Relaxed structures from a DFT study of AlEt3 adsorbed on bare NiAl(110)

They can include metastable forms and reference structures, such as a clean host or a free molecule. Learned potentials proposed many of the starting structures, and made any amorphous part.

A slab (33 Al, 6 C, 15 H and 32 Ni atoms), relaxed in r2SCAN+rVV10 with the first 32 atoms held:
86
Lattice="11.4299 0 0 -5.7149 8.0822 0 0 0 27" pbc="T T F"
Al 1.429 0 5
Al 4.286 0 5
Al 7.144 0 5
Al 10.001 0 5
Ni 0 2.021 5
Ni 2.857 2.021 5
Ni 5.715 2.021 5
Ni 8.572 2.021 5
Al -1.429 4.041 5
Al 1.429 4.041 5
Al 4.286 4.041 5
Al 7.144 4.041 5
Ni -2.857 6.062 5
Ni 0 6.062 5
Ni 2.857 6.062 5
Ni 5.715 6.062 5
Ni 0 0 7.021
Ni 2.857 0 7.021
Ni 5.715 0 7.021
Ni 8.572 0 7.021
Al -1.429 2.021 7.021
Al 1.429 2.021 7.021
Al 4.286 2.021 7.021
Al 7.144 2.021 7.021
Ni -2.857 4.041 7.021
Ni 0 4.041 7.021
Ni 2.857 4.041 7.021
Ni 5.715 4.041 7.021
Al -4.286 6.062 7.021
Al -1.429 6.062 7.021
Al 1.429 6.062 7.021
Al 4.286 6.062 7.021
Al 10 0.011 9.043
Ni 0.004 2.027 8.998
Ni 2.859 2.018 9.01
Ni 5.712 2.021 9.011
Ni 8.567 2.026 9.005
Al -1.43 4.04 9.037
Al 4.285 4.033 9.028
Ni -2.86 6.056 9.005
Ni 0.005 6.057 9.008
Al -4.285 8.074 9.019
Al -1.428 8.071 9.037
Al 1.428 8.076 9.021
Al 1.441 4.045 9.054
Al 7.131 4.044 9.053
Ni 2.895 6.057 9.065
Ni 5.674 6.06 9.069
Ni 0.026 0.009 10.916
Ni 8.551 0.006 10.921
Ni -0.007 4.034 10.941
Ni 8.578 4.032 10.941
Ni -2.874 8.071 10.935
Ni 0.012 8.071 10.931
Ni 2.932 4.027 10.983
Ni 5.642 4.034 10.976
Al 1.427 2.025 11.112
Al 4.287 1.972 11.105
Al 7.143 2.021 11.116
Al 10.001 2.014 11.132
Al -4.272 6.042 11.103
Al 1.419 6.046 11.108
Al -1.428 6.058 11.137
Al 4.284 6.125 11.439
Al 4.254 4.154 13.283
H 5.178 7.079 13.416
H 2.869 7.92 13.546
C 4.375 6.355 13.616
H 2.292 1.615 13.795
H 6.798 3.735 13.792
H 1.692 4.079 13.92
H 5.842 2.299 14.047
C 5.856 3.384 14.224
H 2.276 6.418 14.236
C 3.149 7.072 14.18
C 2.625 3.708 14.353
H 4.851 5.771 14.425
C 2.499 2.221 14.686
H 3.417 1.817 15.122
H 3.34 7.46 15.185
H 2.772 4.275 15.285
H 1.687 2.023 15.393
C 5.832 3.659 15.734
H 5.92 4.726 15.959
H 6.662 3.164 16.248
H 4.908 3.308 16.2

A slab (33 Al, 6 C, 15 H and 32 Ni atoms), relaxed in r2SCAN+rVV10 with the first 32 atoms held:
86
Lattice="11.4299 0 0 -5.7149 8.0822 0 0 0 27" pbc="T T F"
Al 1.429 0 5
Al 4.286 0 5
Al 7.144 0 5
Al 10.001 0 5
Ni 0 2.021 5
Ni 2.857 2.021 5
Ni 5.715 2.021 5
Ni 8.572 2.021 5
Al -1.429 4.041 5
Al 1.429 4.041 5
Al 4.286 4.041 5
Al 7.144 4.041 5
Ni -2.857 6.062 5
Ni 0 6.062 5
Ni 2.857 6.062 5
Ni 5.715 6.062 5
Ni 0 0 7.021
Ni 2.857 0 7.021
Ni 5.715 0 7.021
Ni 8.572 0 7.021
Al -1.429 2.021 7.021
Al 1.429 2.021 7.021
Al 4.286 2.021 7.021
Al 7.144 2.021 7.021
Ni -2.857 4.041 7.021
Ni 0 4.041 7.021
Ni 2.857 4.041 7.021
Ni 5.715 4.041 7.021
Al -4.286 6.062 7.021
Al -1.429 6.062 7.021
Al 1.429 6.062 7.021
Al 4.286 6.062 7.021
Al 4.286 0.007 9.02
Al 7.143 0.01 9.037
Al 10.003 0.005 9.023
Ni 5.712 2.026 9.011
Ni 8.58 2.022 9.005
Al 1.423 4.049 9.025
Al 7.147 4.042 9.039
Ni -2.85 6.056 9.004
Ni -0.001 6.065 9.015
Ni 2.854 6.059 9.007
Ni 5.713 6.056 9.001
Al -4.286 8.07 9.042
Ni 0.039 2.022 9.066
Ni 2.815 2.025 9.062
Al -1.416 4.038 9.052
Al 4.277 4.037 9.054
Ni 5.699 0.012 10.935
Ni 8.588 0.011 10.932
Ni -2.857 4.048 10.943
Ni 5.729 4.045 10.947
Ni -2.837 8.077 10.917
Ni 5.7 8.077 10.925
Ni 0.059 4.05 10.971
Ni 2.775 4.053 10.973
Al -1.438 2.038 11.105
Al 4.288 2.033 11.097
Al 7.152 2.019 11.131
Al -4.281 6.069 11.132
Al -1.432 6.065 11.127
Al 1.431 6.11 11.107
Al 4.28 6.056 11.109
Al 1.439 1.964 11.466
Al 1.71 3.943 13.301
H 5.161 3.784 13.426
H -0.158 0.309 13.538
H 2.221 0.943 13.5
C 1.478 1.738 13.646
H -0.841 4.231 13.77
H 0.013 5.721 14.035
H -0.647 1.884 14.148
C 0.164 1.151 14.159
C 0.071 4.639 14.22
H 3.531 5.503 14.226
C 4.614 3.636 14.366
C 3.319 4.437 14.392
H 1.952 2.293 14.479
H 4.439 2.558 14.46
H 0.263 0.783 15.185
H 5.298 3.921 15.172
H 2.897 4.389 15.407
C 0.077 4.383 15.733
H 0.212 3.325 15.977
H -0.863 4.696 16.199
H 0.88 4.931 16.23

A slab (33 Al, 6 C, 15 H and 32 Ni atoms), relaxed in r2SCAN+rVV10 with the first 32 atoms held:
86
Lattice="11.4299 0 0 -5.7149 8.0822 0 0 0 27" pbc="T T F"
Al 1.429 0 5
Al 4.286 0 5
Al 7.144 0 5
Al 10.001 0 5
Ni 0 2.021 5
Ni 2.857 2.021 5
Ni 5.715 2.021 5
Ni 8.572 2.021 5
Al -1.429 4.041 5
Al 1.429 4.041 5
Al 4.286 4.041 5
Al 7.144 4.041 5
Ni -2.857 6.062 5
Ni 0 6.062 5
Ni 2.857 6.062 5
Ni 5.715 6.062 5
Ni 0 0 7.021
Ni 2.857 0 7.021
Ni 5.715 0 7.021
Ni 8.572 0 7.021
Al -1.429 2.021 7.021
Al 1.429 2.021 7.021
Al 4.286 2.021 7.021
Al 7.144 2.021 7.021
Ni -2.857 4.041 7.021
Ni 0 4.041 7.021
Ni 2.857 4.041 7.021
Ni 5.715 4.041 7.021
Al -4.286 6.062 7.021
Al -1.429 6.062 7.021
Al 1.429 6.062 7.021
Al 4.286 6.062 7.021
Al 1.437 0.013 9.031
Al 4.289 0.004 9.023
Al 7.144 0 9.032
Al 9.993 0.009 9.019
Ni -0.006 2.02 9.012
Ni 2.869 2.041 9.007
Ni 5.729 2.027 9.036
Ni 8.557 2.037 9.02
Al -1.424 4.043 9.039
Al 1.418 4.043 9.025
Ni -2.854 6.048 9.012
Ni 0.006 6.067 9.01
Ni 2.852 6.056 9.005
Ni 5.715 6.065 9.042
Al 4.325 4.05 9.103
Al 7.105 4.048 9.091
Ni 2.881 0.018 10.939
Ni 5.709 0.017 10.935
Ni 8.579 0.007 10.928
Ni 11.417 0.011 10.925
Ni 2.797 4.037 10.922
Ni 0.01 4.049 10.951
Ni -2.862 4.062 10.968
Al -1.435 2.036 11.132
Al 1.415 2.011 11.131
Al 4.286 2.026 11.084
Al -4.254 6.124 11.081
Al -1.409 6.072 11.124
Al 4.252 6.098 11.085
Al 7.159 2 11.15
Al 1.427 6.083 11.152
Ni 5.73 4.135 11.352
Al 7.475 3.872 13.183
C 5.227 4.516 13.356
H 4.786 5.524 13.367
H 3.254 3.622 13.475
H 6.736 1.265 13.642
H -3.062 7.102 13.649
H 9.231 1.091 13.775
H 4.544 2.506 13.917
C 4.221 3.548 13.981
C 7.314 2.075 14.102
H 5.998 4.712 14.136
H -1.958 4.947 14.34
C -3.037 5.079 14.486
C 8.658 1.539 14.593
C -3.372 6.568 14.555
H -4.445 6.75 14.67
H 9.28 2.323 15.033
H 6.705 2.394 14.963
H 4.059 3.777 15.04
H 8.533 0.757 15.35
H -2.871 7.063 15.394
H -3.258 4.611 15.457

A slab (33 Al, 6 C, 15 H and 32 Ni atoms), relaxed in r2SCAN+rVV10 with the first 32 atoms held:
86
Lattice="11.4299 0 0 -5.7149 8.0822 0 0 0 27" pbc="T T F"
Al 1.429 0 5
Al 4.286 0 5
Al 7.144 0 5
Al 10.001 0 5
Ni 0 2.021 5
Ni 2.857 2.021 5
Ni 5.715 2.021 5
Ni 8.572 2.021 5
Al -1.429 4.041 5
Al 1.429 4.041 5
Al 4.286 4.041 5
Al 7.144 4.041 5
Ni -2.857 6.062 5
Ni 0 6.062 5
Ni 2.857 6.062 5
Ni 5.715 6.062 5
Ni 0 0 7.021
Ni 2.857 0 7.021
Ni 5.715 0 7.021
Ni 8.572 0 7.021
Al -1.429 2.021 7.021
Al 1.429 2.021 7.021
Al 4.286 2.021 7.021
Al 7.144 2.021 7.021
Ni -2.857 4.041 7.021
Ni 0 4.041 7.021
Ni 2.857 4.041 7.021
Ni 5.715 4.041 7.021
Al -4.286 6.062 7.021
Al -1.429 6.062 7.021
Al 1.429 6.062 7.021
Al 4.286 6.062 7.021
Al 9.997 0.003 9.044
Ni 0.001 2.024 9.003
Ni 2.859 2.029 9.01
Ni 5.718 2.017 9.018
Ni 8.561 2.017 9.007
Al -1.437 4.038 9.034
Al 1.425 4.045 9.034
Al 4.294 4.035 9.03
Al 7.142 4.043 9.036
Ni -2.857 6.061 9.007
Ni 0.002 6.057 9.014
Al -4.284 8.077 9.024
Al -1.427 8.078 9.039
Al 1.426 8.073 9.028
Ni 2.888 6.05 9.061
Ni 5.681 6.061 9.069
Ni -0.022 4.026 10.931
Ni 5.709 4.034 10.934
Ni 8.57 4.029 10.945
Ni -5.698 8.081 10.918
Ni -2.863 8.073 10.936
Ni 0.005 8.075 10.944
Ni 2.837 8.075 10.925
Ni 2.886 4.024 10.952
Al 1.435 2.015 11.122
Al 4.277 2.003 11.128
Al 7.143 2.015 11.142
Al 9.994 2.005 11.112
Al -4.266 6.047 11.108
Al 1.422 6.044 11.119
Al -1.43 6.056 11.139
Al 4.271 6.079 11.478
Al 3.303 4.297 13.35
H 5.477 6.547 13.467
H 0.234 3.291 13.639
C 4.432 6.249 13.631
H 9.526 0.244 13.669
H 5.474 3.021 13.915
H 4.117 1.926 13.986
H 1.099 5.584 14.052
C 4.44 2.937 14.274
H 2.586 7.234 14.286
C 3.66 7.415 14.251
C 1.675 4.726 14.415
H 4.6 5.479 14.407
C 0.747 3.522 14.581
H 1.287 2.618 14.88
H -0.036 3.695 15.327
H 3.999 7.613 15.272
H 2.066 5.031 15.397
C 4.406 3.056 15.804
H 4.765 4.032 16.147
H 3.393 2.937 16.195
H 5.032 2.302 16.289

A slab (33 Al, 6 C, 15 H and 32 Ni atoms), relaxed in rev-vdW-DF2 with the first 32 atoms held:
86
Lattice="11.5225 0 0 -5.7612 8.1476 0 0 0 27.2187" pbc="T T F"
Al 1.441 0 5.04
Al 4.321 0 5.04
Al 7.202 0 5.04
Al 10.082 0 5.04
Ni 0 2.037 5.04
Ni 2.88 2.037 5.04
Ni 5.761 2.037 5.04
Ni 8.641 2.037 5.04
Al -1.441 4.074 5.04
Al 1.441 4.074 5.04
Al 4.321 4.074 5.04
Al 7.202 4.074 5.04
Ni -2.88 6.111 5.04
Ni 0 6.111 5.04
Ni 2.88 6.111 5.04
Ni 5.761 6.111 5.04
Ni 0 0 7.078
Ni 2.88 0 7.078
Ni 5.761 0 7.078
Ni 8.641 0 7.078
Al -1.441 2.037 7.078
Al 1.441 2.037 7.078
Al 4.321 2.037 7.078
Al 7.202 2.037 7.078
Ni -2.88 4.074 7.078
Ni 0 4.074 7.078
Ni 2.88 4.074 7.078
Ni 5.761 4.074 7.078
Al -4.321 6.111 7.078
Al -1.441 6.111 7.078
Al 1.441 6.111 7.078
Al 4.321 6.111 7.078
Al 10.081 0.011 9.117
Ni 0.005 2.044 9.068
Ni 2.884 2.037 9.08
Ni 5.757 2.041 9.082
Ni 8.636 2.042 9.075
Al -1.441 4.073 9.114
Al 1.454 4.079 9.131
Al 4.319 4.071 9.102
Al 7.189 4.078 9.128
Ni -2.883 6.105 9.075
Ni 0.007 6.106 9.079
Ni 2.915 6.106 9.132
Ni 5.723 6.11 9.137
Al -4.318 8.14 9.094
Al -1.44 8.136 9.112
Al 1.438 8.144 9.096
Ni 0.024 0.013 11.005
Ni 8.623 0.01 11.009
Ni -0.004 4.069 11.036
Ni 8.645 4.066 11.035
Ni -2.896 8.135 11.028
Ni 0.011 8.135 11.025
Ni 2.961 4.062 11.078
Ni 5.682 4.071 11.067
Al 1.441 2.043 11.213
Al 4.323 1.985 11.199
Al 7.199 2.04 11.216
Al 10.083 2.032 11.236
Al -1.44 6.107 11.239
Al 1.437 6.097 11.209
Al 7.211 6.092 11.203
Al 4.318 6.184 11.55
Al 4.285 4.179 13.388
H 5.24 7.132 13.528
H 2.916 7.992 13.645
C 4.421 6.413 13.733
H 2.261 1.668 13.876
H 6.841 3.784 13.883
H 1.713 4.156 14.014
H 5.895 2.325 14.142
C 5.902 3.416 14.329
C 3.201 7.148 14.296
H 2.319 6.495 14.375
C 2.638 3.757 14.46
H 4.892 5.817 14.547
C 2.473 2.268 14.781
H 3.382 1.835 15.23
H 3.405 7.557 15.3
H 2.792 4.32 15.403
H 1.641 2.083 15.481
C 5.891 3.684 15.843
H 5.96 4.76 16.075
H 6.745 3.201 16.348
H 4.975 3.309 16.325

A slab (33 Al, 6 C, 15 H and 32 Ni atoms), relaxed in vdW-DF2 with the first 32 atoms held:
86
Lattice="11.7522 0 0 -5.8761 8.3101 0 0 0 27.7614" pbc="T T F"
Al 1.469 0 5.141
Al 4.407 0 5.141
Al 7.346 0 5.141
Al 10.283 0 5.141
Ni 0 2.078 5.141
Ni 2.938 2.078 5.141
Ni 5.876 2.078 5.141
Ni 8.814 2.078 5.141
Al -1.469 4.155 5.141
Al 1.469 4.155 5.141
Al 4.407 4.155 5.141
Al 7.346 4.155 5.141
Ni -2.938 6.233 5.141
Ni 0 6.233 5.141
Ni 2.938 6.233 5.141
Ni 5.876 6.233 5.141
Ni 0 0 7.219
Ni 2.938 0 7.219
Ni 5.876 0 7.219
Ni 8.814 0 7.219
Al -1.469 2.078 7.219
Al 1.469 2.078 7.219
Al 4.407 2.078 7.219
Al 7.346 2.078 7.219
Ni -2.938 4.155 7.219
Ni 0 4.155 7.219
Ni 2.938 4.155 7.219
Ni 5.876 4.155 7.219
Al -4.407 6.233 7.219
Al -1.469 6.233 7.219
Al 1.469 6.233 7.219
Al 4.407 6.233 7.219
Ni -0.003 2.09 9.244
Ni 2.939 2.075 9.241
Ni 5.882 2.078 9.243
Ni -0.008 6.229 9.243
Al 1.471 0.007 9.288
Al 4.41 0.004 9.294
Al 10.282 0.004 9.302
Ni 8.809 2.103 9.255
Al -1.476 4.157 9.316
Al 1.462 4.161 9.298
Al 7.349 4.162 9.285
Ni -2.938 6.222 9.252
Ni 2.972 6.227 9.314
Ni 5.847 6.227 9.306
Al 1.464 8.298 9.285
Al 4.42 4.156 9.355
Ni 0.003 0.014 11.245
Ni 2.929 8.309 11.232
Ni 2.951 0.024 11.254
Ni 5.863 0 11.263
Ni 2.894 4.141 11.253
Ni 5.975 4.135 11.298
Ni -0.013 4.152 11.282
Al 7.345 2.035 11.416
Al 10.278 2.071 11.448
Ni 8.782 4.163 11.365
Al -1.471 6.238 11.449
Al 1.441 6.24 11.433
Al -4.396 6.279 11.377
Al 1.464 2.076 11.475
Al 4.417 2.1 11.473
Al 4.405 6.246 11.894
Al 8.053 4.232 13.7
C 4.33 6.043 13.931
H 3.422 5.468 14.149
H 5.168 5.397 14.217
H 7.885 1.672 14.347
H -4.217 6.75 14.252
H 5.248 7.941 14.549
H 3.488 7.982 14.501
C 4.347 7.351 14.748
C -3.694 5.94 14.773
H -2.644 6.266 14.811
H -1.47 2.317 14.905
C 8.095 2.607 14.876
C 9.463 2.496 15.609
H 7.292 2.725 15.616
H 4.313 7.153 15.825
H -2.049 3.41 16.16
H 6.458 5.481 16.217
C 7.503 5.805 16.215
H 9.471 1.671 16.328
H 8.07 5.076 16.799
H -4.205 6.759 16.75

A slab (32 Al and 32 Ni atoms), relaxed in vdW-DF2 with the first 32 atoms held:
64
Lattice="11.7522 0 0 -5.8761 8.3101 0 0 0 27.7614" pbc="T T F"
Al 1.469 0 5.141
Al 4.407 0 5.141
Al 7.346 0 5.141
Al 10.283 0 5.141
Ni 0 2.078 5.141
Ni 2.938 2.078 5.141
Ni 5.876 2.078 5.141
Ni 8.814 2.078 5.141
Al -1.469 4.155 5.141
Al 1.469 4.155 5.141
Al 4.407 4.155 5.141
Al 7.346 4.155 5.141
Ni -2.938 6.233 5.141
Ni 0 6.233 5.141
Ni 2.938 6.233 5.141
Ni 5.876 6.233 5.141
Ni 0 0 7.219
Ni 2.938 0 7.219
Ni 5.876 0 7.219
Ni 8.814 0 7.219
Al -1.469 2.078 7.219
Al 1.469 2.078 7.219
Al 4.407 2.078 7.219
Al 7.346 2.078 7.219
Ni -2.938 4.155 7.219
Ni 0 4.155 7.219
Ni 2.938 4.155 7.219
Ni 5.876 4.155 7.219
Al -4.407 6.233 7.219
Al -1.469 6.233 7.219
Al 1.469 6.233 7.219
Al 4.407 6.233 7.219
Ni -0.001 2.076 9.252
Ni 2.938 2.077 9.252
Ni 5.876 2.077 9.252
Ni 8.815 2.076 9.253
Al -1.469 4.154 9.312
Al 1.469 4.154 9.312
Al 4.408 4.153 9.31
Al 7.346 4.154 9.312
Ni -2.939 6.231 9.252
Ni 0.001 6.231 9.252
Ni 2.939 6.231 9.253
Ni 5.875 6.231 9.252
Al -4.407 8.309 9.312
Al -1.469 8.309 9.311
Al 1.469 8.309 9.312
Al 4.407 8.309 9.31
Ni -2.937 4.153 11.281
Ni -0.001 4.152 11.279
Ni 2.938 4.153 11.278
Ni 5.878 4.152 11.279
Ni -2.938 8.309 11.279
Ni 0 8.308 11.279
Ni 2.938 8.307 11.278
Ni 5.876 8.307 11.279
Al 1.469 2.075 11.474
Al 4.407 2.075 11.475
Al 7.346 2.075 11.474
Al 10.283 2.075 11.475
Al -4.405 6.23 11.475
Al -1.469 6.231 11.475
Al 1.468 6.23 11.474
Al 4.407 6.23 11.472
